Relaxed structures from a DFT study of a free-standing (-111) film of 5 cation layers cut from monoclinic (P21/c) ZrO2; with 4 × (O replaced by 2 F) on each face per 44 Å² cell

They can include metastable forms, forms that only their symmetry keeps from distorting, and reference structures, such as a clean host or a free molecule. Many lattices were held, and may come from another functional. Learned potentials proposed many of the starting structures, and made any amorphous part.

A film (16 F, 32 O and 20 Zr atoms), relaxed in r2SCAN+rVV10:
68
Lattice="6.7597 0 0 3.2553 6.5656 0 0 0 31.8" pbc="T T F"
F 3.787 4.531 7.013
F 4.973 0.749 7.643
F 0.798 1.606 8.111
F 5.527 6.073 8.211
F 8.476 4.516 8.502
O 5.716 3.54 8.753
Zr 3.867 4.48 8.876
Zr 5.543 1.597 9.246
O 3.489 2.422 9.265
Zr 2.117 1.002 9.577
F 3.252 6.445 9.594
Zr 7.053 4.429 9.946
F 7.436 6.549 10.035
O 7.431 2.374 10.341
O 5.24 5.365 10.51
F 2.425 4.444 10.852
O 5.213 1.96 11.443
O 2.367 1.13 11.809
O 6.997 4.297 12.082
Zr 7.138 2.022 12.401
O 3.425 6.544 12.513
Zr 5.411 5.677 12.612
Zr 8.906 5.014 12.924
Zr 3.918 2.067 13.011
O 4.105 4.119 12.987
O 7.375 6.443 13.401
O 1.913 2.973 13.603
O 5.838 2.16 13.983
O 5.172 6.145 14.649
O 9.117 5.295 15.027
O 3.65 1.855 15.236
O 6.928 4.169 15.63
Zr 7.11 6.226 15.556
Zr 2.14 3.247 15.821
Zr 5.609 2.637 15.978
O 7.581 1.715 16.168
Zr 3.894 6.224 16.242
O 4.098 4.029 16.563
O 5.391 0.589 16.771
O 5.832 6.305 17.149
O 1.91 3.724 17.816
O 5.835 2.911 18.196
O 3.629 6.006 18.397
O 3.644 1.765 18.812
Zr 3.83 3.817 18.788
Zr 5.602 0.87 18.874
Zr 2.337 0.206 19.186
O 7.578 5.905 19.285
Zr 7.369 3.862 19.397
O 7.512 1.585 19.716
O 5.381 4.753 19.989
O 2.535 3.924 20.355
F 5.324 1.437 20.947
O 2.508 0.515 21.288
O 7.078 3.507 21.457
F 3.57 5.898 21.767
Zr 7.455 1.452 21.851
Zr 5.633 4.879 22.222
F 7.753 6.001 22.204
O 4.261 3.459 22.533
Zr 2.207 4.284 22.554
Zr 3.883 1.4 22.924
O 2.034 2.341 23.044
F 6.033 1.363 23.296
F 5.485 6.374 23.59
F 6.953 4.274 23.688
F 2.778 5.13 24.157
F 3.963 1.356 24.787

A film (16 F, 32 O and 20 Zr atoms), relaxed in r2SCAN+rVV10:
68
Lattice="6.7597 0 0 3.2553 6.5656 0 0 0 31.9" pbc="T T F"
F 3.777 4.53 7.001
F 4.967 0.755 7.626
F 7.551 1.613 8.094
F 5.51 6.08 8.188
F 8.471 4.525 8.491
O 5.712 3.548 8.74
Zr 3.861 4.488 8.864
Zr 5.538 1.605 9.227
O 3.484 2.429 9.249
Zr 2.113 1.007 9.556
F 3.247 6.454 9.582
Zr 7.048 4.436 9.935
F 7.427 6.556 10.009
O 7.43 2.381 10.323
O 5.236 5.373 10.495
F 2.419 4.454 10.84
O 5.21 1.96 11.423
O 2.364 1.132 11.791
O 6.991 4.302 12.069
Zr 7.139 2.024 12.377
O 3.423 6.548 12.506
Zr 5.407 5.68 12.601
Zr 8.901 5.017 12.916
Zr 3.909 2.069 12.991
O 4.1 4.12 12.969
O 7.372 6.447 13.392
O 1.907 2.976 13.585
O 5.834 2.163 13.954
O 5.17 6.136 14.637
O 9.117 5.292 15.021
O 3.645 1.863 15.219
O 6.928 4.17 15.632
Zr 7.101 6.23 15.555
Zr 2.129 3.258 15.818
Zr 5.616 2.613 15.934
O 7.574 1.716 16.117
Zr 3.892 6.244 16.231
O 4.114 4.028 16.537
O 5.389 0.593 16.759
O 5.825 6.322 17.139
O 1.931 3.69 17.827
O 5.837 2.896 18.148
O 3.615 5.994 18.374
Zr 3.907 3.801 18.648
O 3.659 1.772 18.818
Zr 5.599 0.836 18.902
Zr 2.33 0.215 19.217
O 7.597 5.869 19.286
Zr 7.285 3.83 19.399
O 7.517 1.6 19.697
O 5.345 4.73 19.898
F 2.599 3.903 20.305
F 5.346 1.475 20.924
O 2.547 0.496 21.247
O 7.128 3.626 21.4
Zr 0.673 1.357 21.885
O 3.601 5.891 21.949
Zr 5.578 4.953 22.231
F 7.777 6.09 22.333
O 4.241 3.483 22.584
Zr 2.246 4.415 22.767
Zr 3.866 1.459 23.037
O 2.02 2.38 22.979
F 6.01 1.494 23.342
F 5.589 6.473 23.636
F 6.887 4.293 23.696
F 2.65 4.957 24.515
F 3.94 1.548 24.899

A film (16 F, 32 O and 20 Zr atoms), relaxed in r2SCAN+rVV10:
68
Lattice="6.7597 0 0 3.2553 6.5656 0 0 0 32" pbc="T T F"
F 3.8 4.339 6.982
F 5.093 0.935 7.362
F 0.857 1.597 8.183
F 5.405 5.982 8.236
F 8.493 4.394 8.54
Zr 3.877 4.431 8.843
O 5.724 3.511 8.901
Zr 5.497 1.476 9.11
O 3.502 2.408 9.296
F 3.221 6.366 9.546
Zr 2.167 0.934 9.644
O 7.397 6.564 9.922
Zr 7.071 4.533 9.996
O 7.378 2.264 10.478
O 5.198 5.395 10.633
F 2.395 4.419 10.961
F 5.144 1.981 11.573
O 2.4 1.156 11.981
O 6.985 4.288 12.185
Zr 7.222 2.056 12.474
O 0.148 0.018 12.601
Zr 5.413 5.67 12.667
Zr 8.903 5.051 12.987
O 4.085 4.113 13.062
Zr 3.831 2.085 13.231
O 7.386 6.459 13.515
O 1.905 2.991 13.733
O 5.814 2.197 14.042
O 5.178 6.119 14.748
O 9.12 5.288 15.134
O 3.632 1.864 15.345
Zr 7.104 6.21 15.668
O 6.934 4.169 15.787
Zr 5.63 2.602 16.037
Zr 2.123 3.281 15.965
O 7.578 1.715 16.214
Zr 3.903 6.239 16.334
O 4.12 4.019 16.656
O 5.392 0.596 16.867
O 5.83 6.331 17.253
O 1.938 3.687 17.96
O 5.847 2.893 18.268
O 3.622 5.991 18.486
Zr 3.921 3.799 18.77
O 3.667 1.771 18.939
Zr 5.609 0.833 19.014
Zr 2.338 0.214 19.334
O 7.604 5.866 19.401
Zr 7.289 3.828 19.527
O 7.526 1.596 19.816
O 5.352 4.729 20.02
F 2.608 3.904 20.428
F 5.356 1.467 21.039
O 2.553 0.491 21.369
O 7.132 3.621 21.523
Zr 0.68 1.352 22.005
O 3.61 5.887 22.078
Zr 5.585 4.951 22.357
F 7.785 6.085 22.454
O 4.249 3.478 22.704
Zr 2.254 4.41 22.891
O 2.027 2.375 23.1
Zr 3.874 1.454 23.157
F 6.017 1.491 23.461
F 6.896 4.288 23.818
F 5.602 6.468 23.765
F 2.66 4.952 24.638
F 3.949 1.549 25.018
